Relaxed structures: LaSi on AlP(110)

The contact is strained to fit the semiconductor's face, in one or more orientations, and the learned potential PET-MAD chose the terminations. DFT then relaxed each cell, with the semiconductor's middle held.

A periodic cell with two interfaces (Al53La28P56Si24), relaxed in r2SCAN:
161
Lattice="7.7385 0 0 0 10.9438 0 1.914 -1.8626 42.8032" pbc="T T T"
Al 1.935 2.736 0
Al 5.804 2.736 0
P 0 4.104 0
P 3.869 4.104 0
Al 1.935 8.208 0
Al 5.804 8.208 0
P 0 9.576 0
P 3.869 9.576 0
Al 3.869 0 1.935
Al 7.738 0 1.935
P 1.935 1.368 1.935
P 5.804 1.368 1.935
Al 3.869 5.472 1.935
Al 7.738 5.472 1.935
P 1.935 6.84 1.935
P 5.804 6.84 1.935
Al 1.935 2.736 3.869
Al 5.804 2.736 3.869
P 3.869 4.104 3.869
P 7.738 4.104 3.869
Al 1.935 8.208 3.869
Al 5.804 8.208 3.869
P 3.869 9.576 3.869
P 7.738 9.576 3.869
Al 3.852 0.016 5.788
Al 7.751 0.016 5.788
P 5.802 1.368 5.787
Al 3.865 5.478 5.786
Al 7.738 5.478 5.786
P 1.932 6.84 5.803
P 5.802 6.843 5.816
P 1.932 1.407 5.858
Al 5.8 2.774 7.687
P 3.857 4.132 7.722
P 7.743 4.132 7.722
Al 1.931 8.213 7.728
P 3.862 9.562 7.696
P 7.738 9.562 7.696
Al 5.8 8.215 7.755
Al 1.931 2.732 7.875
P 5.798 1.286 9.536
Al 3.757 0.025 9.571
Al 7.84 0.025 9.571
Al 3.854 5.537 9.617
Al 7.742 5.536 9.617
P 1.929 6.929 9.735
P 5.798 6.918 9.758
P 1.929 1.454 9.88
Al 5.796 3.008 11.086
P 3.796 4.066 11.425
P 7.797 4.066 11.426
Al 1.927 8.459 11.614
Al 5.796 8.458 11.636
P 3.864 9.806 11.604
P 7.729 9.806 11.604
La 3.744 1.531 12.854
La 7.845 1.53 12.855
La 1.927 5.541 12.945
La 5.796 5.554 12.967
La 3.858 8.71 14.395
La 7.733 8.71 14.395
Si 5.795 0.288 14.932
Si 1.926 0.304 15.007
Si 3.851 5.49 15.374
Si 7.739 5.49 15.374
Si 1.926 6.805 16.092
Si 5.795 6.789 16.079
Si 3.879 0.745 16.354
Si 7.71 0.744 16.353
La 1.925 3.243 16.473
La 5.795 3.258 16.46
La 1.925 9.587 17.705
La 5.794 9.574 17.694
La 3.865 6.158 18.465
La 7.724 6.158 18.465
La 3.864 1.501 19.469
La 7.723 1.501 19.468
Si 5.794 4.019 19.719
Si 1.925 4.019 19.757
Si 3.863 9.057 20.118
Si 7.725 9.058 20.118
Si 1.925 -0.545 20.852
Si 5.794 -0.55 20.867
Si 3.861 4.391 21.268
Si 7.727 4.391 21.268
La 1.925 6.937 21.445
La 5.794 6.944 21.464
La 1.925 2.305 22.63
La 5.794 2.336 22.63
La 3.848 9.857 23.272
La 7.739 9.857 23.271
Si 1.924 7.717 24.418
La 3.812 5.149 24.493
La 7.775 5.149 24.493
Si 5.794 7.693 24.506
Si 3.88 1.696 25.063
Si 7.707 1.696 25.063
Si 1.924 2.91 25.883
Si 5.794 3.061 25.872
Si 3.801 8.098 25.894
Si 7.786 8.098 25.894
La 5.793 -0.462 26.62
La 1.924 -0.294 26.588
La 5.794 6.197 27.393
La 3.94 2.517 28.313
La 7.646 2.516 28.313
La 1.925 7.633 28.47
P 3.815 -0.447 28.984
P 7.769 -0.447 28.985
P 3.825 5.351 29.249
P 7.762 5.352 29.248
Al 5.792 9.082 29.293
Al 1.924 4.274 29.824
P 5.791 2.22 30.939
Al 3.912 0.747 31.074
Al 7.669 0.747 31.074
P 1.922 2.24 31.09
Al 3.856 6.452 31.333
Al 7.726 6.452 31.332
P 1.922 7.789 31.316
P 5.791 7.815 31.299
Al 5.789 3.519 32.968
P 3.841 -0.448 33.121
P 7.738 -0.448 33.121
Al 1.92 3.591 33.107
P 3.879 4.929 33.131
P 7.699 4.93 33.13
Al 1.92 9.119 33.192
Al 5.79 9.155 33.205
P 5.788 2.264 35.011
Al 3.86 0.904 35.059
Al 7.716 0.904 35.059
P 1.918 2.256 35.062
Al 3.858 6.325 35.062
Al 7.717 6.325 35.062
P 1.918 7.699 35.085
P 5.788 7.711 35.08
P 3.85 -0.487 36.987
P 7.721 -0.487 36.987
Al 1.917 3.618 37.001
Al 5.786 3.602 36.978
P 3.856 4.975 37.006
P 7.716 4.975 37.006
Al 1.916 9.08 37.003
Al 5.786 9.085 37.006
Al 3.849 0.873 38.934
Al 7.718 0.873 38.934
P 1.914 2.241 38.934
P 5.783 2.241 38.934
Al 3.849 6.345 38.934
Al 7.718 6.345 38.934
P 1.914 7.713 38.934
P 5.783 7.713 38.934
P 3.849 -0.495 40.869
P 7.718 -0.495 40.869
Al 1.914 3.609 40.869
Al 5.783 3.609 40.869
P 3.849 4.977 40.869
P 7.718 4.977 40.869
Al 1.914 9.081 40.869
Al 5.783 9.081 40.869
